Relaxed structures: Fm-3m VN(100) on Fddd Sc2Te3(001)

12 cells of VN(100) on 2 of Sc2Te3(001), with [010] along [100]; the film is strained by +0.8% and −5.0% in the plane and +1.5% along its normal. The learned potential PET-MAD placed the film on the substrate, for up to three pairs of terminations. DFT then relaxed up to 6 Å on each side of the interface, with the rest of the substrate held and the rest of the film rigid, and the same atoms of each slab alone.

The interface (72 N, 32 Sc, 48 Te and 72 V atoms), relaxed in r2SCAN+rVV10:
224
Lattice="-4.7678 6.7459 0 -9.5447 -6.7459 0 0 0 50.4" pbc="T T F"
Te -9.681 -1.777 7.288
Te -2.524 -1.777 7.288
Te -11.783 1.778 7.293
Te -4.627 1.778 7.293
Sc -11.927 -3.367 7.838
Sc -4.771 -3.367 7.838
Sc -8.351 -3.371 9.336
Sc -10.735 0.004 9.336
Sc -3.579 0.004 9.336
Sc -5.963 3.374 9.336
Te -13.184 -1.579 9.544
Te -6.028 -1.579 9.544
Te -8.289 1.582 9.543
Te -1.132 1.582 9.543
Te -7.147 -5.038 11.459
Sc -11.928 -3.37 11.53
Sc -4.771 -3.37 11.53
Te -9.549 -1.707 11.46
Te -4.759 1.708 11.459
Te -7.16 5.039 11.46
Te -5.963 -1.687 13.537
Te -8.349 1.687 13.537
Te -1.193 1.687 13.537
Te -3.575 5.059 13.537
Sc -8.351 -3.373 13.566
Sc -5.962 3.373 13.566
Sc -4.772 -3.373 15.585
Te -9.56 -1.661 15.595
Te -2.404 -1.661 15.595
Sc -7.156 0 15.604
Sc 0 0 15.604
Te -11.909 1.661 15.595
Te -4.752 1.661 15.595
Sc -2.384 3.373 15.585
Sc -8.351 -3.373 17.623
Sc -5.962 3.373 17.623
Te -5.965 -1.685 17.652
Te -8.348 1.685 17.652
Te -1.192 1.685 17.652
Te -3.576 5.061 17.652
Te -7.159 -5.058 19.719
Te -9.542 -1.688 19.719
Sc -7.156 0 19.747
Sc 0 0 19.747
Te -4.771 1.688 19.719
Te -7.154 5.058 19.719
Sc -8.351 -3.373 21.766
Te -5.947 -1.711 21.776
Sc -10.734 0 21.785
Sc -3.578 0 21.785
Te -8.366 1.711 21.776
Te -1.21 1.712 21.776
Sc -5.962 3.373 21.766
Te -3.558 5.034 21.776
Te -9.543 -1.686 23.833
Te -2.387 -1.686 23.833
Sc -7.156 0 23.805
Sc 0 0 23.805
Te -11.925 1.686 23.833
Te -4.769 1.686 23.833
Te -5.931 -1.711 25.835
Te -8.378 1.713 25.834
Te -13.119 -1.67 25.851
Sc -10.738 0.011 25.946
Sc -3.571 -0.008 25.946
Te -1.191 1.674 25.851
Sc -11.928 -3.37 27.842
Sc -7.154 0.001 27.823
Sc -9.543 -6.743 27.913
Sc -4.769 -3.372 27.922
Te -9.472 -1.792 27.921
Te -4.836 1.796 27.922
Te -2.443 -1.613 28.143
Te -11.865 1.619 28.141
Te -13.068 -1.718 29.866
Te -5.985 -1.635 29.862
Te -8.319 1.639 29.861
Te -1.239 1.727 29.866
Sc -10.547 -0.249 30.089
Sc -3.757 0.256 30.092
N -10.229 -0.697 32.24
N -4.068 0.708 32.243
N -7.781 -4.162 32.363
N -6.515 4.171 32.364
N -10.55 -3.524 32.496
N -4.492 -2.034 32.514
N -7.458 -1.338 32.495
N -12.957 -0.183 32.517
N -1.338 0.193 32.516
N -6.84 1.349 32.495
N -9.805 2.046 32.516
N -3.746 3.535 32.496
V -11.867 -1.908 32.626
V -5.757 -0.433 32.627
V -8.543 0.443 32.626
V -2.428 1.918 32.624
V -9.429 -5.247 32.669
V -6.207 -2.97 32.667
V -8.889 -2.594 32.675
V -2.848 -1.015 32.692
V -11.446 1.023 32.694
V -5.408 2.605 32.675
V -8.091 2.982 32.668
V -4.867 5.259 32.668
V -10.2 -0.74 34.41
V -4.094 0.75 34.41
V -7.803 -4.13 34.516
V -10.508 -3.773 34.497
V -4.663 -1.861 34.505
V -7.239 -1.462 34.497
V -12.85 -0.405 34.506
V -1.446 0.413 34.505
V -7.056 1.469 34.498
V -9.63 1.87 34.506
V -3.786 3.78 34.498
V -6.491 4.139 34.519
N -8.966 -2.486 34.601
N -11.649 -2.007 34.647
N -2.944 -0.881 34.618
N -5.773 -0.196 34.648
N -8.522 0.204 34.646
N -11.351 0.89 34.62
N -2.644 2.015 34.649
N -5.329 2.494 34.599
N -9.291 -5.383 34.672
N -6.126 -3.146 34.671
N -8.168 3.154 34.673
N -5.003 5.391 34.673
N -10.174 -0.775 36.636
N -4.125 0.792 36.643
N -7.792 -4.146 36.665
N -10.506 -3.696 36.678
N -4.585 -1.903 36.671
N -7.311 -1.437 36.677
N -12.87 -0.308 36.676
N -1.432 0.324 36.672
N -6.991 1.455 36.674
N -9.716 1.923 36.676
N -3.794 3.712 36.674
N -6.508 4.162 36.67
V -9.298 -5.43 36.827
V -6.079 -3.152 36.827
V -9.024 -2.404 36.842
V -11.634 -2.036 36.827
V -2.889 -0.959 36.848
V -5.809 -0.154 36.835
V -8.498 0.181 36.827
V -2.67 2.062 36.835
V -5.281 2.425 36.833
V -8.228 3.183 36.836
V -5.008 5.456 36.836
V -11.416 0.981 36.857
N -9.321 -5.357 38.788
V -7.731 -4.232 38.788
V -10.513 -3.67 38.788
N -6.14 -3.108 38.788
N -8.923 -2.546 38.788
N -11.705 -1.984 38.788
V -4.549 -1.984 38.788
V -7.332 -1.421 38.788
V -10.114 -0.859 38.788
N -2.958 -0.859 38.788
V -12.897 -0.297 38.788
N -5.741 -0.297 38.788
N -8.524 0.265 38.788
V -1.367 0.265 38.788
N -11.306 0.827 38.788
V -4.15 0.827 38.788
V -6.933 1.389 38.788
V -9.716 1.951 38.788
N -2.559 1.951 38.788
N -5.342 2.514 38.788
N -8.125 3.076 38.788
V -3.751 3.638 38.788
V -6.534 4.2 38.788
N -4.943 5.324 38.788
N -7.731 -4.235 40.835
N -10.514 -3.673 40.835
N -4.55 -1.987 40.835
N -7.332 -1.425 40.835
N -10.115 -0.862 40.835
N -12.898 -0.3 40.835
N -1.368 0.262 40.835
N -4.151 0.824 40.835
N -6.934 1.386 40.835
N -9.716 1.948 40.835
N -3.752 3.635 40.835
N -6.535 4.197 40.835
V -9.323 -5.36 40.984
V -6.142 -3.111 40.984
V -8.924 -2.549 40.984
V -11.707 -1.987 40.984
V -2.96 -0.862 40.984
V -5.743 -0.3 40.984
V -8.526 0.262 40.984
V -11.308 0.824 40.984
V -2.561 1.948 40.984
V -5.344 2.511 40.984
V -8.127 3.073 40.984
V -4.945 5.321 40.984
V -7.729 -4.237 42.787
V -10.511 -3.675 42.787
V -4.547 -1.988 42.787
V -7.33 -1.426 42.787
V -10.113 -0.864 42.787
V -12.895 -0.302 42.787
V -1.366 0.26 42.787
V -4.148 0.822 42.787
V -6.931 1.384 42.787
V -9.714 1.947 42.787
V -3.75 3.633 42.787
V -6.532 4.195 42.787
N -9.319 -5.359 43.061
N -6.137 -3.11 43.061
N -8.92 -2.548 43.061
N -11.703 -1.986 43.061
N -2.956 -0.862 43.061
N -5.739 -0.3 43.061
N -8.521 0.262 43.061
N -11.304 0.825 43.061
N -2.557 1.949 43.061
N -5.34 2.511 43.061
N -8.122 3.073 43.061
N -4.941 5.322 43.061

The strained slab of Fm-3m VN(100) alone (72 N and 72 V atoms), relaxed in r2SCAN+rVV10:
144
Lattice="-4.7678 6.7459 0 -9.5447 -6.7459 0 0 0 24" pbc="T T F"
N -7.729 -4.207 6.635
N -10.527 -3.625 6.635
N -4.548 -1.958 6.634
N -7.345 -1.376 6.635
N -10.113 -0.835 6.634
N -12.91 -0.252 6.635
N -1.366 0.29 6.634
N -4.163 0.873 6.636
N -6.931 1.415 6.635
N -9.729 1.997 6.635
N -3.75 3.663 6.636
N -6.547 4.245 6.634
V -9.352 -5.287 6.927
V -6.17 -3.038 6.927
V -8.905 -2.544 6.927
V -11.735 -1.914 6.927
V -2.988 -0.79 6.926
V -5.722 -0.296 6.927
V -8.553 0.335 6.927
V -11.287 0.827 6.927
V -2.541 1.951 6.927
V -5.374 2.585 6.927
V -8.108 3.077 6.927
V -4.926 5.327 6.927
V -7.808 -4.095 8.738
V -10.446 -3.737 8.738
V -4.626 -1.847 8.737
V -7.266 -1.489 8.738
V -10.193 -0.723 8.737
V -12.831 -0.364 8.738
V -1.445 0.401 8.737
V -4.084 0.759 8.738
V -7.01 1.526 8.737
V -9.649 1.884 8.738
V -3.829 3.774 8.738
V -6.467 4.133 8.737
N -9.284 -5.382 8.877
N -6.103 -3.133 8.877
N -8.97 -2.451 8.878
N -11.668 -2.009 8.877
N -2.921 -0.885 8.877
N -5.789 -0.203 8.878
N -8.487 0.24 8.877
N -11.354 0.922 8.878
N -2.607 2.046 8.878
N -5.305 2.488 8.877
N -8.172 3.17 8.878
N -4.991 5.419 8.879
N -7.775 -4.142 10.895
N -10.483 -3.685 10.897
N -4.593 -1.892 10.894
N -7.301 -1.437 10.897
N -10.159 -0.769 10.895
N -12.867 -0.312 10.897
N -1.412 0.356 10.894
N -4.121 0.813 10.897
N -6.977 1.481 10.894
N -9.685 1.936 10.897
N -3.796 3.729 10.894
N -6.505 4.186 10.897
V -9.255 -5.423 11.069
V -6.072 -3.174 11.069
V -9.006 -2.399 11.073
V -11.639 -2.05 11.069
V -2.892 -0.925 11.069
V -5.826 -0.151 11.073
V -8.456 0.199 11.069
V -11.39 0.973 11.073
V -2.643 2.099 11.074
V -5.276 2.448 11.069
V -8.209 3.222 11.074
V -5.028 5.472 11.074
N -9.32 -5.331 13.021
V -7.729 -4.207 13.021
V -10.512 -3.645 13.021
N -6.139 -3.083 13.021
N -8.921 -2.521 13.021
N -11.704 -1.958 13.021
V -4.548 -1.958 13.021
V -7.331 -1.396 13.021
V -10.113 -0.834 13.021
N -2.957 -0.834 13.021
V -12.896 -0.272 13.021
N -5.74 -0.272 13.021
N -8.523 0.29 13.021
V -1.366 0.29 13.021
N -11.305 0.852 13.021
V -4.149 0.852 13.021
V -6.932 1.415 13.021
V -9.715 1.977 13.021
N -2.558 1.977 13.021
N -5.341 2.539 13.021
N -8.124 3.101 13.021
V -3.75 3.663 13.021
V -6.533 4.225 13.021
N -4.942 5.35 13.021
N -7.73 -4.21 15.067
N -10.513 -3.648 15.067
N -4.548 -1.961 15.067
N -7.331 -1.399 15.067
N -10.114 -0.837 15.067
N -12.897 -0.275 15.067
N -1.367 0.287 15.067
N -4.15 0.849 15.067
N -6.932 1.412 15.067
N -9.715 1.974 15.067
N -3.751 3.66 15.067
N -6.533 4.222 15.067
V -9.322 -5.334 15.217
V -6.141 -3.086 15.217
V -8.923 -2.523 15.217
V -11.706 -1.961 15.217
V -2.959 -0.837 15.217
V -5.742 -0.275 15.217
V -8.524 0.287 15.217
V -11.307 0.849 15.217
V -2.56 1.974 15.217
V -5.343 2.536 15.217
V -8.126 3.098 15.217
V -4.944 5.347 15.217
V -7.728 -4.212 17.02
V -10.51 -3.65 17.02
V -4.546 -1.963 17.02
V -7.329 -1.401 17.02
V -10.111 -0.839 17.02
V -12.894 -0.277 17.02
V -1.365 0.285 17.02
V -4.147 0.848 17.02
V -6.93 1.41 17.02
V -9.713 1.972 17.02
V -3.748 3.658 17.02
V -6.531 4.221 17.02
N -9.318 -5.334 17.294
N -6.136 -3.085 17.294
N -8.919 -2.523 17.294
N -11.702 -1.961 17.294
N -2.955 -0.837 17.294
N -5.737 -0.274 17.294
N -8.52 0.288 17.294
N -11.303 0.85 17.294
N -2.556 1.974 17.294
N -5.339 2.537 17.294
N -8.121 3.099 17.294
N -4.94 5.347 17.294
